Relaxed point defects in Cu2InAlSe2S2 (P1)

Each is one defect in a periodic cell, named by the atoms that it adds and removes. Nearby atoms may have rearranged, and its site needn't be the most stable one. Unless it was free, the lattice is the bulk crystal's, which may come from another functional.

One S vacancy (Al6Cu12In6S11Se12, charge +2), loosely relaxed in r2SCAN:
47
Lattice="-2.8127 8.3197 -5.5398 -2.8129 -8.3323 -5.5359 -11.0978 -0.002 0.0012" pbc="T T T"
Cu -11.226 -0.03 -11.042
S -15.377 -1.356 -9.834
S -9.829 -1.329 -9.76
Se -6.9 1.584 -9.804
Se -12.4 1.742 -9.814
In -13.561 -0.164 -8.704
Cu -5.827 3.361 -8.728
Cu -5.341 -2.708 -8.355
Cu -11.035 -2.575 -8.262
In -8.447 0.159 -8.3
Cu -10.889 2.938 -8.346
S -9.855 -3.932 -6.852
Se -6.853 -1.35 -6.922
S -9.873 1.585 -6.857
Se -12.406 4.209 -6.937
S -4.293 -4.01 -6.846
Se -12.503 -1.333 -6.752
Se -6.812 4.126 -6.76
Al -11.152 -5.321 -5.618
Cu -8.337 -2.766 -5.577
Al -11.158 5.731 -5.603
Al -5.587 -5.357 -5.548
Cu -2.936 -2.823 -5.481
Al -11.142 0.251 -5.54
Cu -8.507 2.818 -5.545
Al -5.586 5.802 -5.528
Cu -13.5 3.168 -5.146
Al -6.218 -0.274 -4.952
S -6.965 -4.081 -4.268
S -12.49 -4.036 -4.309
Se -9.642 -1.13 -4.266
Se -4.169 -1.137 -4.178
S -12.559 1.41 -4.201
S -7.074 1.613 -4.231
Se -4.126 4.444 -4.199
Se -9.674 4.458 -4.212
Cu -8.036 0.088 -2.864
In -11.165 -2.589 -2.773
In -11.138 2.895 -2.764
In -5.553 -2.768 -2.675
Cu -2.655 0.14 -2.746
In -5.586 2.943 -2.702
Se -9.559 1.398 -1.358
S -7.004 -1.231 -1.315
S -1.497 -1.186 -1.309
Se -4.081 1.423 -1.293
Cu -11.075 -0.014 -0.068

One S vacancy (Al6Cu12In6S11Se12, charge -2), loosely relaxed in r2SCAN:
47
Lattice="-2.8127 8.3197 -5.5398 -2.8129 -8.3323 -5.5359 -11.0978 -0.002 0.0012" pbc="T T T"
Cu -11.227 0.057 -11.012
Cu -5.588 0.082 -10.993
Se -12.633 1.725 -9.789
S -15.334 -1.334 -9.741
S -9.862 -1.294 -9.704
Se -6.791 1.826 -9.691
Cu -10.973 -2.656 -8.27
Cu -5.435 -2.65 -8.281
In -8.367 0.22 -8.331
Cu -11.064 2.909 -8.298
In -13.941 0.126 -8.244
S -4.324 1.651 -6.929
Se -12.455 4.293 -6.853
Se -6.787 4.257 -6.918
S -9.932 -4.02 -6.768
S -4.231 -3.964 -6.824
Se -6.889 -1.316 -6.827
S -9.89 1.556 -6.831
Se -12.453 -1.416 -6.748
Al -5.546 0.26 -5.574
Cu -13.907 2.767 -5.58
Cu -8.353 2.807 -5.616
Al -11.155 5.758 -5.56
Al -5.556 -5.296 -5.532
Al -11.591 -5.238 -5.519
Cu -13.301 -3.43 -5.474
Cu -8.439 -2.799 -5.519
Al -11.102 0.146 -5.482
Al -5.627 5.846 -5.5
Se -4.079 -1.149 -4.279
S -7 1.444 -4.277
S -7.001 -4.107 -4.227
S -12.572 1.415 -4.248
Se -9.64 4.413 -4.235
Se -4.146 4.409 -4.208
Se -9.764 -1.273 -4.143
Cu -2.123 -4.882 -3.503
Cu -8.142 0.032 -2.876
In -11.69 -2.869 -2.825
In -5.596 -2.607 -2.776
In -11.165 2.874 -2.793
Cu -2.652 0.104 -2.735
In -5.698 2.946 -2.72
Se -9.606 1.329 -1.45
S -7.006 -1.186 -1.284
Se -4.081 1.495 -1.276
S -1.528 -1.054 -1.111

One S vacancy (Al6Cu12In6S11Se12, charge +1, atomic moments summing to 0.7 μB), relaxed in r2SCAN:
47
Lattice="-2.8127 8.3197 -5.5398 -2.8129 -8.3323 -5.5359 -11.0978 -0.002 0.0012" pbc="T T T"
Cu -11.186 -0.027 -11.051
S -9.817 -1.375 -9.783
Se -6.897 1.549 -9.811
Se -12.501 1.572 -9.769
S -15.323 -1.273 -9.75
Cu -5.543 3.052 -8.598
Cu -5.296 -2.682 -8.355
Cu -11 2.858 -8.417
Cu -11.067 -2.591 -8.258
In -8.475 0.14 -8.31
In -14.398 0.607 -8.085
S -9.861 -3.929 -6.854
Se -6.868 -1.373 -6.92
Se -12.581 -1.189 -6.948
S -9.888 1.576 -6.869
Se -12.331 4.284 -6.91
S -4.251 -4.013 -6.845
Se -6.761 4.09 -6.826
Al -11.079 -5.371 -5.577
Cu -13.846 -2.766 -5.622
Cu -8.336 -2.797 -5.553
Al -11.198 0.187 -5.603
Cu -8.471 2.798 -5.596
Cu -13.871 8.227 -5.597
Al -5.559 -5.347 -5.548
Al -5.561 5.764 -5.549
Al -11.13 5.85 -5.502
Cu -13.502 3.109 -5.255
Al -6.104 -0.231 -5.036
S -12.477 -4.07 -4.315
S -6.971 -4.127 -4.252
Se -9.655 -1.131 -4.29
Se -4.132 -1.192 -4.21
S -12.561 1.399 -4.213
S -7.05 1.581 -4.245
Se -9.646 4.432 -4.24
Se -4.077 4.426 -4.218
Cu -8.044 0.084 -2.864
In -11.137 -2.612 -2.786
Cu -2.688 0.137 -2.753
In -11.109 2.878 -2.782
In -5.563 -2.783 -2.687
In -5.583 2.968 -2.723
S -6.969 -1.221 -1.332
S -1.5 -1.203 -1.338
Se -9.557 1.393 -1.349
Se -4.088 1.446 -1.285

One S vacancy (Al6Cu12In6S11Se12, charge -1, atomic moments summing to 0.7 μB), loosely relaxed in r2SCAN:
47
Lattice="-2.8127 8.3197 -5.5398 -2.8129 -8.3323 -5.5359 -11.0978 -0.002 0.0012" pbc="T T T"
Cu -16.708 -0.001 -11.054
Cu -11.228 0.058 -11.024
S -15.345 -1.354 -9.755
Se -12.628 1.721 -9.78
S -9.832 -1.289 -9.737
Se -6.809 1.75 -9.73
Cu -5.403 -2.668 -8.257
Cu -10.976 -2.64 -8.295
In -13.959 0.112 -8.257
In -8.363 0.189 -8.307
Cu -11.064 2.915 -8.305
Se -6.76 4.237 -6.961
S -9.876 1.56 -6.851
S -4.327 1.651 -6.935
Se -12.504 4.286 -6.893
S -4.171 -3.958 -6.777
Se -12.448 -1.408 -6.757
Se -6.876 -1.326 -6.818
S -9.961 -3.992 -6.746
Al -5.538 0.258 -5.568
Cu -8.329 2.785 -5.621
Cu -2.83 2.77 -5.572
Al -11.174 5.757 -5.589
Al -5.549 -5.297 -5.537
Al -11.557 -5.218 -5.454
Cu -8.428 -2.79 -5.507
Al -11.114 0.169 -5.5
Al -5.598 5.818 -5.517
Cu -13.349 -3.33 -5.293
Se -4.05 -1.17 -4.291
S -12.572 1.435 -4.254
S -6.994 1.441 -4.264
Se -9.637 4.415 -4.277
S -6.995 -4.11 -4.23
Se -4.141 4.404 -4.183
Se -9.763 -1.243 -4.143
Cu -2.239 -4.893 -3.339
In -11.626 -2.856 -2.918
In -5.597 -2.6 -2.791
Cu -8.167 0.068 -2.838
In -11.156 2.893 -2.812
Cu -2.668 0.132 -2.748
In -5.717 2.954 -2.699
Se -9.62 1.386 -1.393
S -7.008 -1.184 -1.295
Se -4.079 1.5 -1.283
S -1.513 -1.128 -1.22

One Se vacancy (Al6Cu12In6S12Se11, charge +2), loosely relaxed in r2SCAN:
47
Lattice="-2.8127 8.3197 -5.5398 -2.8129 -8.3323 -5.5359 -11.0978 -0.002 0.0012" pbc="T T T"
S -15.373 -1.263 -9.955
Se -6.938 1.641 -9.774
S -9.789 -1.462 -9.72
Cu -10.964 -2.886 -8.283
Cu -5.34 -2.523 -8.343
In -8.432 0.111 -8.337
Cu -5.499 2.853 -8.274
Cu -10.636 3.2 -8.037
In -14.518 -0.503 -7.806
S -4.3 -3.984 -6.874
Se -12.318 -1.373 -6.901
Se -12.434 4.196 -6.862
Se -6.831 -1.285 -6.85
S -9.841 1.523 -6.844
S -4.311 1.572 -6.825
Se -6.868 4.218 -6.837
S -9.698 -3.934 -6.738
Al -11.663 -4.677 -6.043
Cu -2.885 -8.229 -5.603
Cu -13.829 -2.851 -5.605
Cu -8.39 2.768 -5.59
Al -11.11 5.761 -5.589
Al -5.603 -5.325 -5.537
Cu -8.301 -2.646 -5.467
Al -11.152 0.229 -5.516
Al -5.637 0.288 -5.472
Cu -2.842 2.751 -5.536
Al -5.539 5.741 -5.54
S -7.005 -4.08 -4.256
Se -4.092 -1.156 -4.292
S -12.635 1.375 -4.26
Se -9.679 4.375 -4.253
Se -9.628 -1.066 -4.196
S -7.04 1.513 -4.214
Se -4.034 4.417 -4.212
S -12.577 -4.09 -4.112
In -11.262 2.861 -2.866
In -11.119 -2.574 -2.756
In -5.583 -2.629 -2.778
In -5.596 2.93 -2.784
Cu -2.704 0.096 -2.744
Cu -8.164 0.221 -2.732
S -7.029 -1.161 -1.33
S -1.489 -1.179 -1.304
Se -4.108 1.453 -1.273
Se -9.613 1.568 -1.312
Cu -5.248 -0.371 -0.245

One Se vacancy (Al6Cu12In6S12Se11, charge -2), loosely relaxed in r2SCAN:
47
Lattice="-2.8127 8.3197 -5.5398 -2.8129 -8.3323 -5.5359 -11.0978 -0.002 0.0012" pbc="T T T"
Se -6.944 1.603 -9.765
S -9.804 -1.431 -9.7
S -15.198 -1.127 -9.649
In -13.098 1.172 -8.701
Cu -5.327 -2.497 -8.332
In -8.43 0.116 -8.26
Cu -5.438 2.92 -8.325
Cu -11.075 -2.717 -8.161
Cu -11.068 2.777 -8.148
Se -12.553 -1.225 -7.004
S -4.235 1.558 -6.964
Se -6.906 4.237 -6.862
S -4.386 -3.997 -6.826
Se -6.882 -1.355 -6.798
Se -12.446 4.282 -6.788
S -9.922 -4.092 -6.746
S -9.796 1.523 -6.728
Cu -13.906 -2.758 -5.666
Cu -8.144 8.009 -5.726
Al -11.23 0.127 -5.602
Al -5.495 0.267 -5.636
Cu -2.921 2.762 -5.555
Al -5.642 -5.357 -5.494
Cu -8.425 -2.848 -5.512
Cu -8.345 2.784 -5.494
Al -5.583 5.738 -5.531
Cu -13.852 8.235 -5.517
Al -11.194 -5.582 -5.385
Al -11.216 5.886 -5.435
S -12.619 -4.076 -4.284
Se -4.125 -1.183 -4.263
S -12.637 1.382 -4.308
S -6.943 1.422 -4.266
S -7.134 -4.243 -4.152
Se -9.699 -1.158 -4.232
Se -9.692 4.42 -4.239
Se -4.079 4.449 -4.173
In -11.217 -2.668 -2.783
In -5.709 -2.635 -2.793
Cu -2.669 0.086 -2.779
Cu -8.218 0.192 -2.806
In -11.261 2.886 -2.83
In -5.672 2.951 -2.76
Se -9.719 1.452 -1.374
S -1.498 -1.2 -1.276
S -7.088 -1.143 -1.301
Se -4.118 1.439 -1.292

One Se vacancy (Al6Cu12In6S12Se11, charge +1, atomic moments summing to 0.7 μB), loosely relaxed in r2SCAN:
47
Lattice="-2.8127 8.3197 -5.5398 -2.8129 -8.3323 -5.5359 -11.0978 -0.002 0.0012" pbc="T T T"
S -15.365 -1.255 -10.003
Se -6.938 1.625 -9.777
S -9.78 -1.465 -9.736
Cu -5.362 -2.527 -8.367
Cu -10.936 -2.888 -8.3
In -8.441 0.106 -8.332
Cu -5.504 2.856 -8.288
Cu -10.617 3.191 -8.047
In -14.651 -0.672 -7.616
S -4.312 -4.002 -6.878
Se -12.224 -1.379 -6.893
Se -12.419 4.175 -6.877
Se -6.873 -1.283 -6.842
S -9.825 1.529 -6.832
S -4.323 1.642 -6.808
Se -6.876 4.222 -6.844
S -9.675 -3.954 -6.744
Al -11.702 -4.573 -6.091
Cu -13.818 -2.837 -5.617
Cu -8.386 2.781 -5.575
Al -5.534 5.732 -5.551
Al -11.145 5.776 -5.59
Al -5.597 -5.343 -5.539
Cu -8.325 -2.647 -5.454
Al -11.109 0.192 -5.511
Al -5.634 0.322 -5.514
Cu -2.821 2.75 -5.528
S -6.995 -4.085 -4.263
Se -4.12 -1.154 -4.3
S -12.603 1.367 -4.276
Se -9.688 4.389 -4.257
S -7.043 1.508 -4.21
Se -4.034 4.423 -4.208
S -12.582 -4.08 -4.11
Se -9.598 -1.065 -4.138
In -11.256 2.857 -2.866
In -5.593 -2.612 -2.767
Cu -2.7 0.093 -2.786
In -5.587 2.925 -2.796
In -11.121 -2.585 -2.742
Cu -8.162 0.256 -2.696
S -7.04 -1.153 -1.32
S -1.507 -1.181 -1.321
Se -4.099 1.441 -1.288
Se -9.606 1.616 -1.289
Cu -5.242 -0.38 -0.262
Cu -0.066 0.094 -0.092

One Se vacancy (Al6Cu12In6S12Se11, charge -1, atomic moments summing to 0.5 μB), relaxed in r2SCAN:
47
Lattice="-2.8127 8.3197 -5.5398 -2.8129 -8.3323 -5.5359 -11.0978 -0.002 0.0012" pbc="T T T"
Se -6.937 1.611 -9.768
S -9.806 -1.435 -9.7
S -15.168 -1.135 -9.671
In -13.278 0.978 -8.686
Cu -5.329 -2.497 -8.355
In -8.427 0.12 -8.283
Cu -5.423 2.913 -8.325
Cu -11.076 -2.698 -8.179
Cu -11.095 2.829 -8.186
Se -12.54 -1.222 -6.966
S -4.234 1.56 -6.937
Se -6.904 4.219 -6.863
S -9.9 -4.051 -6.756
S -4.373 -3.99 -6.843
Se -6.878 -1.342 -6.825
S -9.86 1.528 -6.802
Se -12.467 4.26 -6.793
Cu -8.138 7.995 -5.732
Cu -13.933 -2.741 -5.645
Al -11.214 0.139 -5.569
Al -5.517 0.258 -5.625
Al -5.633 -5.356 -5.515
Cu -8.4 -2.814 -5.528
Cu -2.898 2.736 -5.526
Cu -8.38 2.754 -5.531
Al -5.585 5.731 -5.531
Al -11.188 5.846 -5.452
Cu -13.858 8.237 -5.502
Al -11.181 -5.463 -5.402
S -12.612 -4.053 -4.27
S -12.604 1.396 -4.254
S -6.969 1.43 -4.275
S -7.118 -4.215 -4.19
Se -4.142 -1.176 -4.242
Se -9.679 -1.149 -4.221
Se -9.681 4.392 -4.233
Se -4.081 4.437 -4.176
In -5.69 -2.663 -2.79
In -11.211 -2.637 -2.768
Cu -2.677 0.098 -2.761
Cu -8.192 0.184 -2.793
In -11.225 2.892 -2.787
In -5.675 2.946 -2.773
S -7.072 -1.176 -1.31
S -1.5 -1.192 -1.263
Se -4.139 1.445 -1.29
Se -9.67 1.454 -1.329

One Al vacancy (Al5Cu12In6S12Se12, charge -3), loosely relaxed in r2SCAN:
47
Lattice="-2.8127 8.3197 -5.5398 -2.8129 -8.3323 -5.5359 -11.0978 -0.002 0.0012" pbc="T T T"
Cu -5.67 -0.026 -11.002
S -9.794 -1.332 -9.8
Se -12.442 1.618 -9.808
S -15.352 -1.342 -9.739
Se -6.962 1.643 -9.736
Cu -10.961 -2.632 -8.314
Cu -10.977 2.903 -8.319
Cu -5.357 2.923 -8.313
Cu -5.564 -2.604 -8.245
In -8.338 0.012 -8.203
In -14.047 0.251 -8.244
Se -12.433 -1.31 -6.877
S -9.855 1.556 -6.852
Se -12.409 4.256 -6.853
S -9.836 -3.977 -6.837
S -4.312 -3.98 -6.841
S -4.306 1.608 -6.85
Se -6.903 4.203 -6.84
Se -6.8 -1.257 -6.728
Cu -8.287 -2.766 -5.642
Al -11.14 0.211 -5.552
Cu -13.916 2.728 -5.611
Al -11.118 -5.321 -5.546
Al -5.617 -5.332 -5.538
Cu -2.886 -2.747 -5.478
Cu -8.401 2.71 -5.46
Al -5.595 5.725 -5.537
Al -11.139 5.815 -5.537
S -12.537 -4.087 -4.28
Se -4.145 -1.077 -4.33
S -6.987 -4.094 -4.223
Se -9.654 -1.141 -4.223
S -12.546 1.432 -4.243
S -7.055 1.413 -4.235
Se -9.678 4.43 -4.223
Se -4.105 4.383 -4.233
In -5.488 -2.551 -2.85
In -5.726 2.833 -2.87
In -11.185 -2.624 -2.778
Cu -2.644 0.01 -2.845
In -11.187 2.913 -2.764
Cu -8.176 0.198 -2.737
Se -4.048 1.477 -1.365
S -7.027 -1.204 -1.316
S -1.489 -1.204 -1.272
Se -9.661 1.46 -1.252
Cu -5.518 -0.007 -0.06

One Al vacancy (Al5Cu12In6S12Se12, charge -2, atomic moments summing to 0.8 μB), loosely relaxed in r2SCAN:
47
Lattice="-2.8127 8.3197 -5.5398 -2.8129 -8.3323 -5.5359 -11.0978 -0.002 0.0012" pbc="T T T"
Cu -5.668 -0.031 -11.006
S -9.797 -1.328 -9.79
Se -12.443 1.608 -9.8
S -15.356 -1.355 -9.742
Se -6.95 1.637 -9.742
Cu -10.972 -2.626 -8.303
Cu -10.972 2.903 -8.33
Cu -5.362 2.911 -8.318
Cu -5.55 -2.625 -8.244
In -8.34 0.02 -8.212
In -14.055 0.243 -8.248
Se -12.437 -1.304 -6.869
S -9.845 1.561 -6.859
Se -12.41 4.235 -6.859
Se -6.904 4.214 -6.851
S -9.839 -3.98 -6.842
S -4.291 -3.967 -6.819
S -4.309 1.625 -6.843
Se -6.793 -1.277 -6.744
Cu -8.297 -2.761 -5.647
Al -11.136 0.223 -5.554
Cu -13.919 2.731 -5.588
Al -11.112 -5.334 -5.544
Al -5.612 -5.338 -5.544
Cu -8.394 2.734 -5.479
Al -5.601 5.735 -5.539
Al -11.137 5.799 -5.542
Cu -2.873 -2.703 -5.444
S -12.542 -4.096 -4.279
Se -4.166 -1.041 -4.335
S -6.985 -4.094 -4.237
Se -9.65 -1.146 -4.233
S -12.539 1.435 -4.23
S -7.095 1.429 -4.224
Se -9.667 4.428 -4.22
Se -4.115 4.384 -4.226
In -5.493 -2.551 -2.863
In -5.716 2.827 -2.859
In -11.177 -2.633 -2.782
Cu -2.651 0.009 -2.836
In -11.177 2.921 -2.76
Cu -8.184 0.193 -2.731
Se -4.05 1.466 -1.366
S -7.028 -1.209 -1.319
S -1.482 -1.211 -1.281
Se -9.655 1.449 -1.26
Cu -5.525 -0.013 -0.057

One In vacancy (Al6Cu12In5S12Se12, charge -3), loosely relaxed in r2SCAN:
47
Lattice="-2.8127 8.3197 -5.5398 -2.8129 -8.3323 -5.5359 -11.0978 -0.002 0.0012" pbc="T T T"
Cu -11.28 0.062 -11.007
S -9.83 -1.328 -9.789
Se -6.915 1.628 -9.774
S -15.274 -1.258 -9.719
Se -12.615 1.528 -9.658
Cu -11.056 2.816 -8.396
Cu -5.354 -2.58 -8.342
In -8.444 0.137 -8.302
Cu -5.35 2.856 -8.288
Cu -11.062 -2.545 -8.221
Se -12.557 -1.161 -6.975
S -4.25 1.519 -6.861
Se -6.872 4.23 -6.869
S -9.875 -3.96 -6.842
S -4.286 -3.963 -6.831
Se -6.879 -1.308 -6.83
S -9.857 1.569 -6.832
Se -12.409 4.21 -6.842
Cu -13.8 -2.715 -5.629
Al -11.224 0.142 -5.619
Al -5.54 0.316 -5.592
Cu -2.861 2.72 -5.551
Al -11.049 -5.388 -5.457
Al -5.579 -5.323 -5.544
Cu -8.381 -2.787 -5.535
Cu -8.375 2.762 -5.533
Al -11.232 5.834 -5.48
Al -5.602 5.776 -5.535
Cu -13.876 8.226 -5.509
S -12.544 -4.104 -4.259
S -7 -4.124 -4.233
Se -9.681 -1.135 -4.223
Se -4.123 -1.143 -4.244
S -7.01 1.439 -4.213
S -12.529 1.452 -4.228
Se -9.649 4.436 -4.247
Se -4.102 4.447 -4.209
In -11.167 -2.677 -2.759
In -5.638 -2.606 -2.765
Cu -2.64 0.144 -2.788
In -11.134 2.932 -2.775
In -5.638 2.949 -2.769
Cu -8.197 0.137 -2.744
S -7.045 -1.198 -1.288
S -1.498 -1.201 -1.31
Se -9.623 1.472 -1.289
Se -4.079 1.47 -1.31

One In vacancy (Al6Cu12In5S12Se12, charge -2, atomic moments summing to 0.8 μB), loosely relaxed in r2SCAN:
47
Lattice="-2.8127 8.3197 -5.5398 -2.8129 -8.3323 -5.5359 -11.0978 -0.002 0.0012" pbc="T T T"
Cu -11.266 0.058 -11.005
S -9.83 -1.344 -9.776
Se -6.917 1.63 -9.778
S -15.252 -1.239 -9.704
Se -12.574 1.529 -9.65
Cu -5.36 -2.562 -8.354
Cu -11.049 2.843 -8.386
In -8.442 0.14 -8.306
Cu -5.361 2.868 -8.289
Cu -11.071 -2.553 -8.197
Se -12.568 -1.187 -6.959
S -4.241 1.535 -6.873
Se -6.874 4.223 -6.862
S -9.869 -3.975 -6.834
S -4.3 -3.963 -6.846
Se -6.874 -1.298 -6.836
S -9.861 1.572 -6.838
Se -12.415 4.219 -6.835
Cu -13.821 -2.736 -5.617
Al -11.226 0.161 -5.617
Al -5.535 0.321 -5.595
Al -11.062 -5.412 -5.465
Al -5.59 -5.329 -5.547
Cu -8.379 -2.772 -5.548
Cu -2.871 2.726 -5.549
Cu -8.383 2.766 -5.532
Al -11.22 5.84 -5.479
Al -5.594 5.769 -5.532
Cu -13.873 8.215 -5.5
S -12.529 -4.104 -4.26
S -7.013 -4.115 -4.246
Se -9.683 -1.124 -4.239
Se -4.122 -1.145 -4.246
S -7.011 1.436 -4.227
S -12.541 1.453 -4.228
Se -9.651 4.433 -4.24
Se -4.093 4.438 -4.203
In -11.156 -2.659 -2.758
In -5.638 -2.614 -2.767
Cu -8.193 0.138 -2.751
Cu -2.644 0.141 -2.786
In -11.136 2.924 -2.778
In -5.638 2.935 -2.777
S -7.038 -1.193 -1.293
S -1.497 -1.199 -1.305
Se -9.63 1.454 -1.291
Se -4.088 1.457 -1.308

One interstitial S atom (Al6Cu12In6S13Se12, charge -2), loosely relaxed in r2SCAN:
49
Lattice="-2.8127 8.3197 -5.5398 -2.8129 -8.3323 -5.5359 -11.0978 -0.002 0.0012" pbc="T T T"
S -12.855 -0.027 -10.373
S -9.704 -1.445 -9.816
Se -6.943 1.549 -9.821
S -15.623 -1.34 -9.529
Se -12.963 2.759 -9.038
Cu -5.473 2.921 -8.391
Cu -10.93 -2.639 -8.284
In -8.469 0.106 -8.327
In -14.051 0.265 -8.296
Cu -5.684 -2.711 -8.213
Cu -10.833 3.18 -8.006
S -4.404 -4.067 -6.937
Se -12.433 -1.286 -6.9
Se -6.901 4.196 -6.903
S -9.901 -4.033 -6.82
Se -6.993 -1.313 -6.752
S -9.858 1.531 -6.815
S -4.368 1.681 -6.787
Se -12.219 4.537 -6.462
Cu -3.011 -2.692 -5.784
Al -5.613 -5.46 -5.624
Al -5.674 0.299 -5.556
Cu -8.457 2.849 -5.558
Al -5.536 5.706 -5.622
Cu -2.85 8.18 -5.573
Al -11.329 -5.262 -5.494
Cu -8.448 -2.866 -5.491
Al -11.146 0.14 -5.519
Cu -13.82 2.863 -5.53
Al -10.984 6.308 -5.316
S -12.894 -3.978 -4.424
Se -4.079 -1.039 -4.382
S -6.996 -4.245 -4.333
S -12.51 1.436 -4.264
S -7.117 1.479 -4.276
Se -9.739 -1.256 -4.183
Se -4.173 4.321 -4.217
Se -9.618 4.515 -4.201
In -5.454 -2.765 -3.082
Cu -8.195 0.066 -2.855
In -11.091 -3.068 -2.802
Cu -2.52 0.043 -2.83
In -11.098 2.929 -2.819
In -5.713 2.855 -2.76
S -6.878 -1.391 -1.748
S -1.418 -1.353 -1.416
Se -4.051 1.354 -1.434
Se -9.618 1.399 -1.317
Cu -5.299 -0.36 -0.35

One interstitial S atom (Al6Cu12In6S13Se12, charge -1, atomic moments summing to 0.8 μB), loosely relaxed in r2SCAN:
49
Lattice="-2.8127 8.3197 -5.5398 -2.8129 -8.3323 -5.5359 -11.0978 -0.002 0.0012" pbc="T T T"
S -12.836 -0.007 -10.428
S -9.712 -1.441 -9.802
Se -6.936 1.565 -9.82
S -15.594 -1.324 -9.567
Se -12.943 2.641 -9.036
Cu -5.463 2.913 -8.38
Cu -10.938 -2.658 -8.29
In -8.458 0.123 -8.323
In -14.038 0.216 -8.252
Cu -5.648 -2.686 -8.229
Cu -10.849 3.176 -8.02
S -4.39 -4.047 -6.92
Se -12.423 -1.305 -6.892
Se -6.888 4.187 -6.886
S -9.896 -4.035 -6.819
Se -6.992 -1.326 -6.768
S -9.858 1.538 -6.814
S -4.377 1.654 -6.787
Se -12.259 4.504 -6.505
Cu -2.986 -2.703 -5.745
Al -5.607 -5.44 -5.613
Al -5.688 0.283 -5.554
Cu -8.462 2.849 -5.554
Al -5.531 5.706 -5.608
Cu -2.844 8.21 -5.579
Al -11.307 -5.274 -5.496
Cu -8.452 -2.865 -5.492
Al -11.147 0.151 -5.516
Cu -13.849 2.837 -5.542
Al -11.003 6.294 -5.352
S -12.855 -3.993 -4.394
Se -4.083 -1.042 -4.372
S -6.992 -4.216 -4.319
S -12.519 1.439 -4.262
S -7.12 1.478 -4.272
Se -9.738 -1.254 -4.188
Se -4.153 4.331 -4.213
Se -9.639 4.527 -4.225
In -5.427 -2.774 -3.057
Cu -8.218 0.076 -2.854
In -11.128 -3.015 -2.791
Cu -2.536 0.053 -2.827
In -11.119 2.949 -2.83
In -5.711 2.864 -2.774
S -6.906 -1.376 -1.74
S -1.432 -1.327 -1.398
Se -4.053 1.373 -1.428
Se -9.632 1.421 -1.332
Cu -5.3 -0.382 -0.366

One interstitial Se atom (Al6Cu12In6S12Se13, charge -2), loosely relaxed in r2SCAN:
49
Lattice="-2.8127 8.3197 -5.5398 -2.8129 -8.3323 -5.5359 -11.0978 -0.002 0.0012" pbc="T T T"
Cu -11.164 0.051 -11.026
Se -15.027 0.147 -10.525
S -9.807 -1.361 -9.769
Se -7.022 1.617 -9.738
Se -12.229 1.708 -9.582
S -14.879 -2.447 -9.003
Cu -5.352 2.785 -8.379
Cu -10.961 -2.795 -8.296
In -13.864 0.032 -8.253
In -8.463 0.099 -8.279
Cu -10.944 3.065 -8.1
Cu -5.73 -2.802 -7.953
Se -6.741 4.254 -7.016
Se -12.302 -1.369 -6.752
S -9.803 1.587 -6.796
S -4.233 1.562 -6.843
Se -12.397 4.434 -6.755
S -9.935 -4.149 -6.748
Se -6.987 -1.294 -6.7
S -4.403 -4.051 -6.534
Cu -8.171 2.757 -5.698
Al -5.524 0.24 -5.551
Cu -2.836 2.879 -5.576
Al -5.6 5.79 -5.572
Al -11.234 -5.814 -5.51
Cu -13.865 -2.851 -5.477
Cu -8.531 -2.879 -5.489
Al -11.119 0.279 -5.475
Al -11.1 6.137 -5.494
Al -5.741 -5.314 -5.362
Se -9.341 4.547 -4.64
S -12.484 -4.265 -4.305
Se -4.006 -1.067 -4.252
S -6.927 1.48 -4.3
S -12.534 1.595 -4.29
Se -9.676 -1.137 -4.185
Se -4.153 4.446 -4.21
S -7.063 -3.985 -4.108
In -11.264 3.543 -3.152
In -11.193 -2.73 -2.831
In -5.554 -2.516 -2.773
Cu -8.214 0.281 -2.849
Cu -2.553 0.319 -2.787
In -5.653 2.945 -2.739
Se -9.829 1.847 -1.873
S -1.549 -1.226 -1.421
S -6.964 -0.992 -1.421
Se -4.071 1.494 -1.295
Cu -0.367 0.498 -0.615

One interstitial Se atom (Al6Cu12In6S12Se13, charge -1, atomic moments summing to 0.7 μB), relaxed in r2SCAN:
49
Lattice="-2.8127 8.3197 -5.5398 -2.8129 -8.3323 -5.5359 -11.0978 -0.002 0.0012" pbc="T T T"
Se -15.348 -0.455 -10.594
S -9.813 -1.303 -9.806
Se -12.412 1.684 -9.751
Se -7.016 1.695 -9.678
S -14.776 -2.498 -8.95
In -13.992 0.056 -8.393
Cu -5.312 2.891 -8.371
Cu -11.002 -2.652 -8.349
In -8.445 0.096 -8.284
Cu -11.024 2.95 -8.227
Cu -5.67 -2.889 -7.985
Se -6.766 4.235 -6.973
S -9.824 1.587 -6.855
S -4.241 1.564 -6.88
S -9.834 -3.922 -6.844
Se -12.351 -1.259 -6.819
Se -6.919 -1.301 -6.766
Se -12.413 4.306 -6.794
S -4.357 -4.052 -6.498
Cu -8.175 2.674 -5.705
Cu -8.379 -8.291 -5.554
Al -11.1 -5.319 -5.561
Al -5.525 0.243 -5.564
Cu -2.828 2.796 -5.563
Al -5.616 5.803 -5.574
Cu -13.843 -2.74 -5.504
Cu -8.448 -2.739 -5.474
Al -11.13 0.313 -5.494
Al -11.058 5.874 -5.511
Al -5.75 -5.31 -5.366
Se -9.312 4.386 -4.532
S -12.476 -4.087 -4.254
S -6.925 1.448 -4.27
Se -4.121 4.457 -4.252
Se -9.661 -1.058 -4.174
Se -4.018 -1.047 -4.246
S -12.485 1.623 -4.225
S -7.097 -4.007 -4.128
In -11.155 3.41 -2.936
In -5.538 -2.563 -2.805
Cu -8.146 0.242 -2.766
Cu -2.599 0.367 -2.798
In -5.633 2.972 -2.784
In -11.137 -2.607 -2.746
Se -9.665 1.751 -1.546
S -1.626 -1.186 -1.442
S -6.965 -1.131 -1.381
Se -4.101 1.521 -1.293
Cu -0.524 0.526 -0.494
